Relaxed point defects in La6Ir3Ag (Cm)

Each is one defect in a periodic cell, named by the atoms that it adds and removes. Nearby atoms may have rearranged, and its site needn't be the most stable one. Unless it was free, the lattice is the bulk crystal's, which may come from another functional.

One Ir vacancy (Ag5Ir14La30, net moment 2.2 μB), relaxed in r2SCAN:
49
Lattice="-3.0709 0 10.0079 4.1831 -10.0585 9.8131 4.1831 10.0585 9.8131" pbc="T T T"
La 0.821 0 3.477
Ag 1.347 -4.039 7.722
Ag 1.353 0 7.71
Ag 1.347 4.039 7.722
La -1.059 0 9.998
La 2.505 -6.073 10.071
La 2.492 -2.035 10.07
La 2.492 2.035 10.07
La 2.505 6.073 10.071
Ir 4.096 0 11.417
Ir 4.082 -8.03 11.522
Ir 4.046 -4.033 11.472
Ir 4.046 4.033 11.472
Ir 4.082 8.03 11.522
Ir -0.163 -2.029 11.929
Ir -0.163 2.029 11.929
La 1.475 -4.032 13.04
La 1.48 0 13.038
La 1.475 4.032 13.04
La 5.021 -6.007 13.303
La 4.965 -2.019 13.255
La 4.965 2.019 13.255
La 5.021 6.007 13.303
La 0.203 -6.062 16.28
La 0.203 6.062 16.28
La 3.344 -4.067 16.437
La 0.286 -2.02 16.383
La 0.286 2.02 16.383
La 3.344 4.067 16.437
La 3.346 -8.031 16.491
La 3.401 0 16.477
La 3.346 8.031 16.491
Ag 5.491 -2.027 17.575
Ag 5.491 2.027 17.575
Ir 1.273 -4.082 18.226
Ir 1.273 4.082 18.226
Ir 1.269 -7.992 18.259
Ir 1.302 0 18.271
Ir 1.269 7.992 18.259
La 2.953 -2.071 19.735
La 2.953 2.071 19.735
La 3.043 -6.013 19.819
La 6.927 0 19.774
La 3.043 6.013 19.819
Ir 4.026 -3.885 21.791
Ir 4.026 3.885 21.791
La 5.71 -2.055 22.867
La 5.71 2.055 22.867
La 4.446 0 26.208
